Relaxed structures from a DFT study of Zr on Al's site in InAl7N8 (Cm)

They can include metastable forms and reference structures, such as a clean host or a free molecule. Learned potentials proposed many of the starting structures, and made any amorphous part.

A periodic cell (Al27In4N32Zr, atomic moments summing to 0.5 μB), relaxed in r2SCAN:
64
Lattice="-5.0701 6.3149 5.4776 5.0701 6.3149 -5.4776 -5.1002 6.3149 -5.4806" pbc="T T T"
Al -0.03 11.035 -8.192
Al -2.633 9.51 -7.367
N -0.737 9.471 -7.429
Al -2.526 12.616 -7.288
N -0.62 12.607 -7.275
Al -2.635 15.794 -7.288
N -3.298 9.657 -5.593
N 1.956 6.31 -5.467
In 0.005 9.466 -5.466
N 2.131 9.461 -5.479
In -5.071 12.629 -5.474
N -2.968 12.637 -5.457
Al -0.023 12.635 -5.437
Al -5.103 15.781 -5.421
N -3.164 15.757 -5.437
N -0.557 7.728 -4.47
Al 2.558 7.884 -4.523
N -5.682 8.01 -4.466
Zr -2.702 8.016 -4.45
N -5.783 10.957 -4.462
Al -2.518 11.055 -4.512
N -0.64 11.175 -4.471
Al -2.535 14.202 -4.521
N -5.751 14.315 -4.46
N -5.738 17.258 -4.456
N -3.185 4.725 -2.714
Al -0.021 4.763 -2.739
N 1.892 4.781 -2.75
Al -5.183 7.902 -2.655
Al 0.021 7.877 -2.713
N 1.936 7.871 -2.703
Al -5.108 11.032 -2.73
N -3.199 11.041 -2.709
Al -0.009 11.064 -2.727
Al -5.101 14.224 -2.721
N -3.188 14.226 -2.718
N -3.293 7.898 -2.476
N -0.721 6.322 -1.953
N -0.715 12.631 -1.972
N -0.612 3.163 -1.854
N -5.828 9.491 -1.947
Al -7.566 12.6 -1.873
Al -2.516 3.152 -1.844
Al -2.607 6.283 -1.76
Al -2.458 9.498 -1.815
N -0.535 9.474 -1.79
N -5.651 12.627 -1.83
Al -2.603 12.634 -1.837
N -8.019 12.493 -0.084
Al -0.107 3.212 -0.015
In -5.035 9.463 -0.016
N -2.93 9.487 0.02
In -10.138 12.6 -0.032
Al -5.072 12.594 0.014
N -3.15 6.301 0.062
Al -7.594 11.004 0.944
Al -2.513 11.064 0.946
Al -2.547 4.726 0.964
N -5.726 7.787 1.005
Al -2.523 7.896 0.953
N -5.723 11.143 1
N -3.177 4.735 2.749
Al -5.085 7.878 2.746
N -3.168 7.878 2.762

A periodic cell (Al27In4N32Zr, charge +1), relaxed in r2SCAN:
64
Lattice="-5.0701 6.3149 5.4776 5.0701 6.3149 -5.4776 -5.1002 6.3149 -5.4806" pbc="T T T"
Al -0.031 10.976 -8.198
N -0.749 9.444 -7.445
Al -2.629 9.462 -7.319
Al -2.572 12.579 -7.273
Al -2.694 15.829 -7.274
N -0.652 12.488 -7.21
N -2.966 6.323 -5.474
Al -0.033 6.319 -5.452
N 1.91 6.305 -5.461
N -3.168 9.47 -5.459
In -0.013 9.488 -5.502
N 2.097 9.488 -5.482
In -5.101 12.637 -5.47
N -2.996 12.627 -5.451
Al -0.031 12.594 -5.387
Al -5.121 15.787 -5.421
N -3.181 15.795 -5.427
Al -2.497 7.899 -4.557
Al 2.475 7.895 -4.567
N -5.807 8.012 -4.612
N -0.63 7.79 -4.469
N -5.751 10.925 -4.462
Al -2.559 11.048 -4.517
Al -2.555 14.208 -4.521
N -5.764 14.323 -4.461
N -5.755 17.269 -4.459
N -0.688 11.138 -4.443
N -3.19 4.727 -2.712
N 1.885 4.74 -2.722
Al -0.019 4.759 -2.734
Zr -5.161 7.911 -2.709
N -3.084 7.917 -2.717
Al 0 7.879 -2.72
N 1.954 7.874 -2.705
N -3.193 11.029 -2.707
Al -5.1 11.101 -2.724
Al -0.021 11.072 -2.724
Al -5.1 14.225 -2.727
N -3.189 14.231 -2.715
N -0.689 6.316 -1.955
N -0.732 12.633 -1.982
N -5.874 9.617 -1.888
Al -2.504 3.158 -1.834
N -0.587 3.17 -1.848
Al -2.562 6.288 -1.808
Al -2.453 9.503 -1.812
N -0.543 9.479 -1.798
Al -7.586 12.642 -1.836
Al -2.613 12.637 -1.833
N -5.67 12.658 -1.816
Al -0.011 3.191 -0.026
N -3.151 6.312 0.027
In -5.057 9.497 0.047
N -2.95 9.475 0.003
Al -2.533 4.731 0.961
N -5.743 7.78 0.997
Al -2.536 7.894 0.958
Al -7.62 11.06 0.959
Al -2.532 11.057 0.956
N -5.748 11.185 1.014
Al -5.096 7.879 2.747
N -3.188 4.773 2.761
N -3.187 7.875 2.758
In -5.04 6.281 5.421

A periodic cell (Al27In4N32Zr, charge -1), relaxed in r2SCAN:
64
Lattice="-5.0701 6.3149 5.4776 5.0701 6.3149 -5.4776 -5.1002 6.3149 -5.4806" pbc="T T T"
Al -0.009 11.004 -8.168
N -0.74 9.454 -7.437
Al -2.625 9.465 -7.314
Al -2.59 12.583 -7.26
Al -2.849 15.842 -7.292
N -0.685 12.48 -7.179
N -3.161 9.468 -5.462
In -0.025 9.498 -5.478
N 2.079 9.488 -5.466
N 1.91 6.309 -5.442
N -3.017 12.632 -5.442
N -3.288 15.782 -5.428
Al -2.501 7.869 -4.566
N -5.783 8.046 -4.624
N -0.632 7.762 -4.509
Al 2.509 7.904 -4.549
N -5.756 10.956 -4.497
Al -2.578 11.053 -4.511
N -0.711 11.167 -4.457
Al -2.597 14.229 -4.512
N -5.733 14.271 -4.421
N -5.711 17.344 -4.405
Al -0.022 4.718 -2.781
N -3.038 7.862 -2.782
N -3.169 4.706 -2.71
N 1.881 4.74 -2.699
N 1.888 7.843 -2.713
Al -0.051 7.861 -2.747
N -3.229 11.022 -2.704
Al -5.159 11.092 -2.73
Al -0.093 11.082 -2.723
Al -5.092 14.221 -2.701
N -3.199 14.228 -2.68
Zr -5.203 7.978 -2.564
N -0.697 6.278 -1.994
N -6.148 9.707 -2.046
N -0.755 12.629 -1.935
Al -2.501 3.154 -1.814
N -0.59 3.174 -1.835
Al -2.568 6.291 -1.831
Al -2.57 9.432 -1.766
N -0.58 9.464 -1.835
Al -7.602 12.617 -1.843
Al -2.628 12.621 -1.811
N -5.681 12.661 -1.819
In -4.925 9.361 -0.123
Al -0.013 3.195 -0.015
N -3.131 6.313 0.034
In -0.009 6.323 -0.03
In -10.113 12.644 -0.02
N -8.012 12.604 -0.012
Al -5.105 12.582 0.019
Al -5.104 6.357 0.1
N -2.65 9.511 0.115
Al -0.191 9.489 0.077
Al -7.604 10.999 0.923
N -5.707 11.067 0.943
Al -2.542 4.731 0.975
Al -2.502 7.886 0.992
Al -2.485 11.095 1.002
N -5.811 7.792 1.076
N -3.289 4.817 2.733
Al -5.12 7.878 2.771
N -3.196 7.873 2.781

A periodic cell (Al27In4N32Zr, charge -1, atomic moments summing to 1.2 μB), relaxed in r2SCAN:
64
Lattice="-5.0701 6.3149 5.4776 5.0701 6.3149 -5.4776 -5.1002 6.3149 -5.4806" pbc="T T T"
Al -0.036 10.979 -8.192
N -0.753 9.437 -7.442
Al -2.63 9.462 -7.313
Al -2.554 12.582 -7.28
Al -2.773 15.84 -7.287
N -0.675 12.41 -7.203
In -5.074 6.325 -5.464
N -3.166 9.465 -5.455
In -0.029 9.519 -5.493
N 2.072 9.492 -5.473
N -3.013 12.632 -5.454
N 1.902 6.303 -5.448
Al -0.056 12.678 -5.432
N -3.239 15.779 -5.425
Al -2.485 7.866 -4.565
N -5.828 8.048 -4.615
N -0.617 7.779 -4.508
Al 2.493 7.901 -4.546
N -5.759 10.957 -4.484
Al -2.565 11.057 -4.518
Al -2.583 14.21 -4.505
N -5.765 14.311 -4.453
N -0.703 11.176 -4.448
N -5.751 17.278 -4.449
Al -0.018 4.723 -2.763
N -2.959 7.844 -2.767
N -3.182 4.696 -2.72
N 1.878 4.734 -2.711
Al -0.047 7.867 -2.737
N 1.897 7.865 -2.704
N -3.213 11.034 -2.711
Al -5.135 11.11 -2.728
Al -0.075 11.085 -2.719
Al -5.111 14.226 -2.717
N -3.21 14.222 -2.689
Zr -5.09 7.992 -2.576
N -0.68 6.278 -1.977
N -6.052 9.758 -1.941
N -0.744 12.626 -1.92
Al -2.509 3.148 -1.818
N -0.594 3.17 -1.827
Al -2.552 6.268 -1.828
Al -2.547 9.444 -1.798
N -0.582 9.474 -1.81
Al -7.604 12.617 -1.843
Al -2.62 12.625 -1.812
N -5.684 12.677 -1.824
In -5.046 9.383 -0.066
Al -0.025 3.188 -0.002
N -3.136 6.31 0.026
In -0.006 6.33 -0.015
N -8.033 12.609 -0.01
Al -5.107 12.601 0.016
N -2.883 9.493 0.066
Al -0.079 9.478 0.054
Al -7.606 11.023 0.938
Al -2.549 4.735 0.965
Al -2.541 7.891 0.968
N -5.726 11.114 0.975
Al -2.529 11.066 0.976
N -5.807 7.775 1.102
N -3.263 4.795 2.739
Al -5.114 7.871 2.788
N -3.197 7.87 2.776

A periodic cell (Al27In4N32Zr, charge -3), relaxed in r2SCAN:
64
Lattice="-5.0701 6.3149 5.4776 5.0701 6.3149 -5.4776 -5.1002 6.3149 -5.4806" pbc="T T T"
Al -0.009 10.995 -8.26
N -0.745 9.458 -7.48
Al -2.619 9.474 -7.323
Al -2.586 12.599 -7.286
Al -2.692 15.842 -7.324
N -0.704 12.405 -7.245
N -3.147 9.495 -5.457
In -0.122 9.547 -5.494
N 1.96 9.548 -5.519
N -3.013 12.645 -5.457
N 1.81 6.324 -5.447
N -3.197 15.761 -5.448
In -4.926 6.484 -5.259
Al -2.594 7.79 -4.557
Al 2.316 7.944 -4.556
N -0.651 7.801 -4.498
N -5.731 11.005 -4.53
Al -2.54 11.084 -4.514
Al -2.57 14.206 -4.485
N -5.734 14.351 -4.491
N -5.752 17.298 -4.495
N -0.679 11.244 -4.444
Al 0.01 4.691 -2.775
Al -5.09 11.118 -2.783
Al -5.079 14.251 -2.754
N -3.144 4.712 -2.746
N 1.895 4.744 -2.71
Zr -5.038 7.824 -2.694
N -2.883 7.939 -2.663
Al -0.071 7.888 -2.748
N 1.843 7.872 -2.674
N -3.16 11.057 -2.704
Al -0.034 11.143 -2.7
N -3.194 14.245 -2.679
N -0.668 6.267 -2.015
N -5.973 9.751 -2.039
Al -7.524 12.606 -1.911
N -5.618 12.69 -1.941
Al -2.508 3.166 -1.808
N -0.585 3.172 -1.792
Al -2.526 6.287 -1.818
Al -2.432 9.519 -1.775
N -0.523 9.515 -1.828
N -0.684 12.638 -1.778
Al -2.592 12.657 -1.754
In -4.986 9.191 -0.177
N -7.61 12.493 -0.101
Al -0.046 3.171 0.034
N -3.086 6.312 0.029
In -0.002 6.363 -0.049
Al -5.09 6.46 0.032
N -2.824 9.547 0.043
Al -0.041 9.527 0.026
Al -5.298 12.559 -0.016
Al -2.526 4.719 0.942
Al -2.521 7.934 0.936
Al -7.497 10.959 0.91
Al -2.536 11.116 0.949
N -1.007 1.926 0.961
N -5.625 10.965 0.965
N -5.843 7.725 1.217
N -3.226 4.794 2.71
N -3.173 7.88 2.76
Al -5.102 7.86 2.856

A periodic cell (Al27In4N32Zr, charge -3, atomic moments summing to 1.2 μB), relaxed in r2SCAN:
64
Lattice="-5.0701 6.3149 5.4776 5.0701 6.3149 -5.4776 -5.1002 6.3149 -5.4806" pbc="T T T"
Al -0.019 11.072 -8.268
N -0.73 9.475 -7.504
Al -2.601 9.483 -7.331
Al -2.546 12.612 -7.282
Al -2.706 15.827 -7.321
N -0.68 12.422 -7.168
N 1.802 6.315 -5.457
N -3.139 9.513 -5.472
In -0.133 9.544 -5.513
N 1.951 9.545 -5.527
N -2.991 12.647 -5.446
Al -5.125 15.834 -5.444
N -3.188 15.761 -5.438
In -4.949 6.477 -5.242
Al -2.61 7.791 -4.552
Al 2.319 7.935 -4.554
N -0.649 7.806 -4.502
N -5.741 10.988 -4.516
Al -2.546 11.074 -4.507
Al -2.54 14.209 -4.501
N -5.741 14.347 -4.496
N -5.791 17.262 -4.507
N -0.69 11.211 -4.402
Al 0.021 4.699 -2.759
Zr -4.975 7.875 -2.782
Al -5.102 11.107 -2.766
Al -5.068 14.261 -2.764
N -3.141 4.706 -2.743
N 1.905 4.753 -2.713
Al -0.102 7.881 -2.737
N 1.823 7.867 -2.676
N -3.173 11.04 -2.696
Al -0.031 11.132 -2.671
N -3.167 14.236 -2.701
N -2.82 7.912 -2.648
N -0.654 6.251 -1.983
N -5.983 9.741 -1.977
Al -7.526 12.606 -1.914
N -5.615 12.697 -1.947
Al -2.508 3.164 -1.814
N -0.581 3.165 -1.814
Al -2.516 6.272 -1.815
Al -2.44 9.496 -1.774
N -0.529 9.515 -1.802
Al -2.594 12.648 -1.76
N -0.686 12.65 -1.797
In -5.03 9.311 -0.155
N -7.628 12.502 -0.113
Al -0.036 3.164 0.018
N -3.112 6.315 0.031
In 0.021 6.351 -0.026
N -2.903 9.511 0.041
Al -5.312 12.577 -0.019
Al -5.095 6.359 0.056
N -1.011 1.933 0.917
Al -2.537 4.71 0.937
Al -2.52 7.92 0.943
Al -7.521 10.987 0.919
Al -2.555 11.099 0.944
N -5.647 11.011 0.994
N -5.768 7.758 1.115
N -3.224 4.785 2.708
Al -5.091 7.862 2.825
N -3.168 7.883 2.755

A periodic cell (Al27In4N32Zr, charge -2, atomic moments summing to 0.5 μB), relaxed in r2SCAN:
64
Lattice="-5.0701 6.3149 5.4776 5.0701 6.3149 -5.4776 -5.1002 6.3149 -5.4806" pbc="T T T"
Al -0.008 11.02 -8.166
N -0.735 9.447 -7.452
Al -2.616 9.462 -7.325
Al -2.565 12.593 -7.285
Al -2.948 15.833 -7.286
N -0.673 12.468 -7.184
N 1.912 6.304 -5.454
N -3.15 9.472 -5.471
In -0.024 9.515 -5.49
N 2.079 9.491 -5.472
N -3.013 12.647 -5.469
N -3.338 15.782 -5.413
N -5.807 8.037 -4.652
Al -2.489 7.864 -4.571
Al 2.493 7.9 -4.553
N -0.622 7.765 -4.533
N -5.746 10.935 -4.47
Al -2.554 11.079 -4.535
N -0.697 11.191 -4.482
Al -2.603 14.24 -4.523
N -5.731 14.246 -4.416
N -5.711 17.356 -4.404
Al -0.018 4.724 -2.777
N -2.989 7.831 -2.801
Al -0.087 7.855 -2.753
N -3.165 4.702 -2.714
N 1.884 4.736 -2.713
N 1.848 7.83 -2.732
Al -5.105 11.004 -2.684
N -3.159 11.101 -2.746
Al -0.117 11.094 -2.74
Al -5.085 14.206 -2.703
N -3.191 14.244 -2.683
Zr -5.221 8.089 -2.597
N -0.695 6.268 -1.98
N -6.266 9.734 -1.99
N -0.579 9.47 -1.858
Al -7.584 12.592 -1.858
N -0.737 12.647 -1.934
Al -2.496 3.162 -1.816
N -0.581 3.176 -1.835
Al -2.577 6.294 -1.842
Al -2.666 9.446 -1.81
N -5.661 12.637 -1.824
Al -2.605 12.647 -1.822
In -4.941 9.393 -0.135
Al -0.005 3.191 -0.009
N -3.119 6.307 0.03
In -0.003 6.301 -0.017
In -10.1 12.643 -0.02
N -8.003 12.601 -0.026
Al -5.102 12.578 0.008
Al -5.095 6.386 0.052
N -2.579 9.501 0.095
Al -0.271 9.483 0.073
Al -7.617 10.993 0.917
Al -2.536 4.727 0.983
Al -2.498 7.876 0.978
N -5.716 11.081 0.956
Al -2.479 11.092 0.989
N -5.812 7.809 1.071
N -3.319 4.826 2.717
Al -5.108 7.883 2.761
N -3.185 7.868 2.773

A periodic cell (Al27In4N32Zr, charge -2, atomic moments summing to 1.6 μB), relaxed in r2SCAN:
64
Lattice="-5.0701 6.3149 5.4776 5.0701 6.3149 -5.4776 -5.1002 6.3149 -5.4806" pbc="T T T"
Al -0.004 10.921 -8.189
N -0.747 9.387 -7.458
Al -2.618 9.485 -7.32
Al -2.451 12.64 -7.311
Al -2.729 15.83 -7.279
N -0.582 12.228 -7.088
N 1.885 6.31 -5.475
N -3.157 9.486 -5.467
In -0.035 9.525 -5.503
N 2.07 9.499 -5.49
N -3.012 12.629 -5.47
In -5.078 6.319 -5.443
N -3.231 15.792 -5.428
Al 2.498 7.887 -4.553
N -0.669 7.784 -4.523
Al -2.539 7.892 -4.538
N -5.751 10.983 -4.513
Al -2.555 11.066 -4.528
Al -2.552 14.202 -4.549
N -5.761 14.311 -4.474
N -0.698 11.153 -4.402
N -5.749 17.256 -4.446
Al -0.02 4.753 -2.781
Al -0.072 7.893 -2.763
N 1.824 7.947 -2.751
Al -5.114 11.128 -2.768
N -3.16 4.691 -2.74
N 1.876 4.756 -2.711
N -3.076 7.891 -2.739
N -3.207 11.041 -2.715
Al -0.057 11.078 -2.693
Al -5.097 14.206 -2.743
N -3.194 14.223 -2.716
Zr -5.391 7.883 -2.604
N -0.731 6.304 -2.012
N -6.002 9.8 -1.959
N -0.731 12.626 -1.906
Al -2.493 3.154 -1.831
N -0.582 3.194 -1.847
Al -2.624 6.306 -1.832
Al -2.532 9.457 -1.812
N -0.604 9.48 -1.801
Al -7.597 12.632 -1.841
Al -2.61 12.632 -1.824
N -5.68 12.675 -1.842
In 0.002 6.344 -0.073
In -5.07 9.339 -0.089
Al 0 3.223 -0.027
N -2.917 9.507 0.04
Al -0.065 9.476 0.044
N -8.037 12.62 -0.004
Al -5.122 12.608 0.001
Al -5.091 6.324 0.09
N -3.12 6.318 0.05
N -0.721 1.772 0.777
Al -7.594 11.03 0.932
N -5.718 11.107 0.949
Al -2.539 4.736 0.963
Al -2.539 7.907 0.961
Al -2.533 11.09 0.982
N -5.782 7.748 1.13
N -3.244 4.801 2.752
Al -5.1 7.878 2.809
N -3.189 7.885 2.775

A periodic cell (Al27In4N32Zr, atomic moments summing to 0.6 μB), relaxed in r2SCAN:
64
Lattice="-5.0701 6.3149 5.4776 5.0701 6.3149 -5.4776 -5.1002 6.3149 -5.4806" pbc="T T T"
Al -0.02 10.973 -8.192
N -0.742 9.442 -7.439
Al -2.624 9.464 -7.317
Al -2.585 12.574 -7.265
Al -2.748 15.846 -7.284
N -0.68 12.447 -7.197
Al -0.029 6.297 -5.458
N 1.916 6.312 -5.451
N -3.159 9.473 -5.462
In -0.011 9.5 -5.49
N 2.092 9.49 -5.476
N -3.013 12.629 -5.444
N -3.215 15.789 -5.43
Al -2.488 7.888 -4.568
Al 2.509 7.904 -4.562
N -5.779 8.038 -4.605
N -0.619 7.781 -4.489
N -5.748 10.949 -4.484
Al -2.559 11.051 -4.515
N -0.689 11.163 -4.451
Al -2.572 14.214 -4.513
N -5.753 14.317 -4.455
N -5.738 17.289 -4.447
Al -0.017 4.735 -2.761
N -3.026 7.894 -2.756
N -3.176 4.719 -2.717
N 1.885 4.738 -2.717
Al -0.005 7.869 -2.736
N 1.944 7.867 -2.708
N -3.204 11.02 -2.7
Al -5.122 11.112 -2.738
Al -0.043 11.083 -2.725
Al -5.097 14.226 -2.722
N -3.194 14.227 -2.699
Zr -5.159 7.918 -2.582
N -0.682 6.299 -1.979
N -0.735 12.63 -1.95
N -5.993 9.695 -1.945
Al -2.5 3.157 -1.826
N -0.586 3.174 -1.838
Al -2.555 6.291 -1.822
Al -2.476 9.47 -1.8
N -0.544 9.473 -1.814
Al -7.592 12.636 -1.841
Al -2.614 12.629 -1.819
N -5.673 12.668 -1.823
In -5.01 9.403 -0.052
Al -0.007 3.194 -0.016
N -3.13 6.313 0.029
In -0.009 6.331 -0.011
N -2.867 9.501 0.042
In -10.128 12.625 -0.029
N -8.023 12.624 -0.005
Al -5.094 6.33 0.083
Al -0.054 9.482 0.059
Al -7.597 11.035 0.939
Al -2.531 4.735 0.96
Al -2.525 7.899 0.964
N -5.715 11.121 0.971
Al -2.516 11.073 0.971
N -5.781 7.779 1.053
N -3.225 4.795 2.743
Al -5.104 7.881 2.767
N -3.188 7.878 2.764

A periodic cell (Al55In8N64Zr, charge +1), relaxed in r2SCAN:
128
Lattice="-10.1702 -6.3149 -0.003 10.1702 -6.3149 0.003 0.0301 -6.3149 10.9582" pbc="T T T"
N -2.934 -9.477 0.01
Al -0.082 -9.42 0.003
Al -5.065 -6.347 0.013
N -3.142 -6.322 0.021
N 2.121 -6.28 0.001
Al 5.077 -6.307 0.036
N 7.04 -6.313 0.033
N -2.955 -3.159 0.007
Al -0.022 -3.171 0.038
N 1.927 -3.18 0.027
Al -2.505 -11.049 0.962
Zr 2.472 -11.036 0.961
N -0.576 -10.931 1.018
Al -7.616 -7.962 0.953
N -0.666 -7.987 1.024
Al -2.536 -7.89 0.966
Al 7.637 -7.902 0.972
N -5.742 -7.783 1.008
Al 2.552 -7.817 0.952
N 4.429 -7.777 1.017
N -5.656 -4.853 1.011
N 4.441 -4.847 1.019
Al -2.534 -4.74 0.96
Al 2.56 -4.732 0.961
N -0.661 -4.625 1.021
N -0.657 -1.707 1.027
N -3.157 -11.068 2.761
Al -0.062 -11.033 2.818
N -8.256 -7.905 2.761
Al -5.093 -7.874 2.757
N -3.183 -7.87 2.767
Al -0.011 -7.904 2.761
N 1.913 -7.917 2.761
Al 5.081 -7.874 2.764
N 6.991 -7.881 2.771
Al 10.164 -7.915 2.769
Al -5.051 -4.755 2.793
N -3.159 -4.755 2.774
Al 5.09 -4.753 2.76
Al -0.003 -4.718 2.759
N 1.914 -4.716 2.765
N 1.857 -11.031 2.934
N -0.722 -9.456 3.534
N -5.801 -6.309 3.522
N 4.382 -6.314 3.525
N -0.7 -3.158 3.527
Al 2.489 -12.662 3.722
Al -2.499 -12.638 3.662
N -0.582 -12.641 3.675
Al -7.569 -9.478 3.655
N -5.648 -9.471 3.662
Al -2.607 -9.463 3.662
N 4.511 -9.475 3.668
Al 7.586 -9.471 3.663
Al 2.598 -9.436 3.722
Al -2.479 -6.319 3.661
N -0.562 -6.312 3.667
Al 2.493 -6.307 3.656
In -5.065 -12.626 5.48
N -2.957 -12.628 5.487
Al -0.016 -12.631 5.528
N 1.937 -12.637 5.534
In -10.146 -9.47 5.478
N -8.034 -9.47 5.481
Al -5.093 -9.472 5.517
N -3.146 -9.472 5.508
In 0.017 -9.47 5.486
N 2.128 -9.461 5.518
Al 5.086 -9.47 5.527
N 7.032 -9.472 5.509
In -5.057 -6.314 5.483
N -2.95 -6.316 5.487
Al -0.006 -6.313 5.515
N 1.947 -6.312 5.505
Al -2.526 -14.205 6.434
Al 2.566 -14.209 6.432
Al -2.525 -11.05 6.435
Al 7.651 -11.052 6.435
Al -7.605 -11.047 6.424
Al 2.561 -11.048 6.446
Al -2.522 -7.895 6.434
Al 2.568 -7.888 6.436
N -0.652 -14.096 6.492
N -0.647 -11.162 6.497
N -5.731 -10.936 6.495
N 4.439 -10.937 6.493
N -5.728 -8.005 6.491
N 4.444 -8.004 6.496
N -0.647 -7.777 6.491
N -0.641 -4.848 6.49
N -3.164 -14.225 8.243
Al 0.005 -14.18 8.225
N 1.92 -14.167 8.22
Al 5.094 -14.221 8.232
N -8.248 -11.065 8.243
Al 0.012 -11.067 8.236
N 1.925 -11.065 8.246
Al 10.172 -11.064 8.23
Al -5.074 -11.031 8.231
N -3.163 -11.032 8.245
Al 5.092 -11.029 8.234
N 7.005 -11.033 8.243
N -3.164 -7.914 8.244
Al 0.007 -7.882 8.224
N 1.92 -7.89 8.225
Al 5.098 -7.914 8.234
N -0.689 -12.626 9.002
N -5.787 -9.471 8.999
N 4.397 -9.469 9.011
N -0.698 -6.314 8.982
Al -2.483 -15.786 9.121
N -0.567 -15.781 9.124
Al 2.498 -15.747 9.071
Al -7.56 -12.659 9.069
N -5.646 -12.628 9.142
Al -2.574 -12.63 9.124
Al 2.612 -12.618 9.131
N 4.537 -12.628 9.146
Al 7.582 -12.63 9.123
Al -2.468 -9.473 9.127
N -0.551 -9.47 9.145
Al 2.505 -9.476 9.133
N 1.9 -15.638 10.899
N -8.059 -12.754 10.889
In -5.014 -9.435 10.929
In -0.028 -6.354 10.932
In -5.023 -15.793 10.952
In 0.04 -12.62 10.954

A periodic cell (Al27In4N32Zr, charge +1), relaxed in HSE06:
64
Lattice="-5.0701 6.3149 5.4776 5.0701 6.3149 -5.4776 -5.1002 6.3149 -5.4806" pbc="T T T"
Al -0.035 11.037 -8.202
Al -2.626 9.51 -7.358
N -0.735 9.473 -7.432
Al -2.522 12.629 -7.298
N -0.608 12.616 -7.281
Al -2.629 15.789 -7.297
N 1.951 6.314 -5.462
In 0.048 9.501 -5.508
N 2.139 9.466 -5.477
N -3.222 9.603 -5.529
In -5.092 12.637 -5.48
N -2.993 12.659 -5.476
N -3.178 15.765 -5.451
Al -0.043 12.629 -5.429
Al -5.124 15.775 -5.43
N -0.588 7.784 -4.475
Zr -2.625 7.906 -4.517
Al 2.566 7.894 -4.523
N -5.673 8.002 -4.469
N -5.764 10.96 -4.463
Al -2.553 11.115 -4.529
N -0.677 11.143 -4.474
Al -2.548 14.211 -4.523
N -5.764 14.311 -4.464
N -5.757 17.248 -4.461
N -3.188 4.724 -2.711
Al -0.026 4.765 -2.731
N 1.888 4.78 -2.73
Al -5.155 7.909 -2.666
Al 0.022 7.874 -2.694
N 1.926 7.876 -2.716
Al -5.106 11.028 -2.724
N -3.186 11.02 -2.718
Al -0.024 11.059 -2.733
Al -5.108 14.225 -2.728
N -3.193 14.227 -2.717
N -3.235 7.911 -2.553
N -0.725 6.323 -1.954
N -0.723 12.626 -1.981
N -5.816 9.484 -1.942
Al -7.583 12.594 -1.88
Al -2.501 3.151 -1.84
N -0.59 3.162 -1.837
Al -2.61 6.283 -1.757
Al -2.498 9.502 -1.756
N -0.582 9.466 -1.811
N -5.663 12.628 -1.815
Al -2.611 12.633 -1.844
N -8.092 12.515 -0.061
Al -0.076 3.205 0.006
In -5.073 9.474 0.002
N -2.974 9.48 0.048
Al -5.06 12.601 0.018
In -0.052 12.589 -0.035
N -3.164 6.301 0.064
Al -2.535 4.73 0.965
N -5.739 7.789 1.01
Al -2.539 7.891 0.968
Al -7.62 10.991 0.955
Al -2.535 11.056 0.964
N -5.746 11.166 1.004
Al -5.089 7.877 2.749
N -3.185 4.731 2.751
N -3.171 7.875 2.783

A periodic cell (Al27In4N32Zr, net moment 1 μB), relaxed in HSE06:
64
Lattice="-5.0701 6.3149 5.4776 5.0701 6.3149 -5.4776 -5.1002 6.3149 -5.4806" pbc="T T T"
Al -0.036 11.034 -8.193
Al -2.637 9.51 -7.363
N -0.739 9.472 -7.424
Al -2.532 12.62 -7.289
N -0.624 12.607 -7.273
Al -2.641 15.793 -7.291
N -3.298 9.657 -5.587
N 1.952 6.309 -5.467
In -0.005 9.458 -5.466
N 2.119 9.462 -5.48
In -5.08 12.632 -5.473
N -2.981 12.644 -5.459
Al -0.032 12.631 -5.434
Al -5.108 15.781 -5.421
N -3.169 15.76 -5.438
N -0.573 7.726 -4.47
Al 2.555 7.886 -4.526
N -5.677 8.007 -4.469
N -5.785 10.961 -4.465
Al -2.529 11.065 -4.523
N -0.651 11.163 -4.476
Al -2.541 14.205 -4.521
N -5.756 14.313 -4.463
N -5.743 17.261 -4.459
Zr -2.716 8.015 -4.449
N -3.19 4.728 -2.716
Al -0.028 4.764 -2.738
N 1.888 4.782 -2.747
Al -5.185 7.901 -2.654
Al 0.01 7.874 -2.717
N 1.929 7.872 -2.706
Al -5.109 11.027 -2.732
N -3.197 11.031 -2.714
Al -0.021 11.063 -2.728
Al -5.108 14.225 -2.722
N -3.194 14.226 -2.719
N -3.286 7.904 -2.478
N -0.72 12.63 -1.968
N -0.617 3.163 -1.855
N -0.723 6.319 -1.946
N -5.831 9.489 -1.942
Al -7.57 12.599 -1.871
Al -2.522 3.153 -1.844
Al -2.611 6.284 -1.756
Al -2.465 9.499 -1.796
N -0.546 9.473 -1.791
N -5.651 12.624 -1.834
Al -2.608 12.633 -1.838
N -8.025 12.503 -0.084
Al -0.109 3.213 -0.016
In -5.047 9.463 -0.013
N -2.947 9.488 0.027
Al -5.079 12.594 0.016
N -3.157 6.3 0.065
Al -7.6 11.01 0.94
Al -2.519 11.064 0.95
Al -2.553 4.724 0.964
N -5.73 7.789 1.004
Al -2.531 7.897 0.957
N -5.726 11.138 0.998
N -3.185 4.734 2.747
Al -5.091 7.877 2.747
N -3.173 7.878 2.763
In -5.043 6.284 5.448
